Relaxed crystal structures

MgHg24Cd12Se36 (P1), no spin, relaxed in r2SCAN+rVV10:
{"group": "P1", "cell": {"a": 14.42, "b": 13.046, "c": 12.31, "alpha": 90.05, "beta": 115.25, "gamma": 89.95}, "sites": [["Mg", "1a", 0.3321, 0.7532, 0.1642], ["Hg", "1a", 0.4933, 0.4175, 0.3758], ["Hg", "1a", -0.0006, 0.0837, 0.0008], ["Hg", "1a", 0.003, 0.749, 0.0037], ["Cd", "1a", -0.0029, 0.4167, -0.0008], ["Hg", "1a", 0.3254, 0.0814, 0.6664], ["Hg", "1a", 0.3275, 0.7491, 0.6648], ["Cd", "1a", 0.3315, 0.4161, 0.6677], ["Hg", "1a", 0.6666, 0.0843, 0.3326], ["Hg", "1a", 0.6672, 0.7514, 0.3309], ["Cd", "1a", 0.6736, 0.4178, 0.331], ["Hg", "1a", 0.1644, 0.2468, 0.3317], ["Hg", "1a", 0.1698, 0.9144, 0.3326], ["Cd", "1a", 0.1639, 0.5842, 0.3324], ["Hg", "1a", 0.5029, 0.2498, -0.002], ["Hg", "1a", 0.5005, 0.9152, 0.005], ["Cd", "1a", 0.5008, 0.5862, -0.0017], ["Hg", "1a", 0.8359, 0.2496, 0.6673], ["Hg", "1a", 0.8317, 0.918, 0.6656], ["Cd", "1a", 0.8366, 0.5836, 0.6693], ["Hg", "1a", 0.1686, 0.2428, 0.8333], ["Hg", "1a", 0.1692, 0.59, 0.8345], ["Cd", "1a", 0.1656, 0.9152, 0.8313], ["Hg", "1a", 0.4981, 0.2382, 0.5128], ["Hg", "1a", 0.4986, 0.6001, 0.5041], ["Cd", "1a", 0.4992, 0.9155, 0.4951], ["Hg", "1a", 0.8335, 0.2467, 0.169], ["Hg", "1a", 0.833, 0.5835, 0.1679], ["Cd", "1a", 0.8338, 0.917, 0.1641], ["Hg", "1a", 0.3196, 0.4202, 0.1498], ["Cd", "1a", 0.3321, 0.0802, 0.1648], ["Hg", "1a", 0.6683, 0.4158, 0.8375], ["Hg", "1a", 0.6755, 0.7498, 0.8393], ["Cd", "1a", 0.6682, 0.0808, 0.8345], ["Hg", "1a", 0.0066, 0.4172, 0.5049], ["Hg", "1a", -0.0034, 0.751, 0.5003], ["Cd", "1a", -0.0014, 0.0824, 0.4997], ["Se", "1a", 0.1661, 0.0793, 0.9583], ["Se", "1a", 0.1591, 0.4161, 0.9484], ["Se", "1a", 0.171, 0.7534, 0.9632], ["Se", "1a", 0.4984, 0.0747, 0.63], ["Se", "1a", 0.4998, 0.4184, 0.6344], ["Se", "1a", 0.5011, 0.7571, 0.6319], ["Se", "1a", 0.8345, 0.0799, 0.2923], ["Se", "1a", 0.8384, 0.4157, 0.294], ["Se", "1a", 0.8336, 0.7524, 0.2892], ["Se", "1a", 0.3278, 0.2433, 0.2873], ["Se", "1a", 0.324, 0.5965, 0.2834], ["Se", "1a", 0.3352, 0.9129, 0.2881], ["Se", "1a", 0.6699, 0.2464, 0.9584], ["Se", "1a", 0.6674, 0.5846, 0.9598], ["Se", "1a", 0.6663, 0.9167, 0.9596], ["Se", "1a", 0.0022, 0.2487, 0.6246], ["Se", "1a", 0.0019, 0.584, 0.627], ["Se", "1a", -0.0001, 0.918, 0.6259], ["Se", "1a", 0.3337, 0.2495, 0.7909], ["Se", "1a", 0.3345, 0.5826, 0.7921], ["Se", "1a", 0.3333, 0.9149, 0.794], ["Se", "1a", 0.6703, 0.2479, 0.4606], ["Se", "1a", 0.6742, 0.5879, 0.4616], ["Se", "1a", 0.6658, 0.917, 0.4574], ["Se", "1a", -0.0017, 0.2512, 0.1232], ["Se", "1a", -0.0006, 0.5815, 0.1249], ["Se", "1a", 0.0007, 0.9167, 0.1257], ["Se", "1a", 0.4989, 0.0844, 0.1244], ["Se", "1a", 0.5017, 0.4181, 0.1174], ["Se", "1a", 0.495, 0.7479, 0.126], ["Se", "1a", 0.833, 0.0834, 0.7924], ["Se", "1a", 0.8337, 0.4175, 0.7913], ["Se", "1a", 0.838, 0.7502, 0.7928], ["Se", "1a", 0.1635, 0.0804, 0.4564], ["Se", "1a", 0.1695, 0.4168, 0.4572], ["Se", "1a", 0.1635, 0.7495, 0.457]]}

Hg2CdSe3 (Cc), relaxed in r2SCANh:
{"group": "Cc", "cell": {"a": 7.53, "b": 13.043, "c": 7.536, "beta": 109.51}, "sites": [["Hg", "4a", 0.0012, 0.083, 0.0005], ["Hg", "4a", 0.001, 0.2504, 0.5008], ["Cd", "4a", 0.5005, 0.0835, 0.4999], ["Se", "4a", 0.3744, 0.4163, 0.125], ["Se", "4a", 0.3772, 0.0822, 0.1268], ["Se", "4a", 0.3769, 0.2494, 0.6252]]}
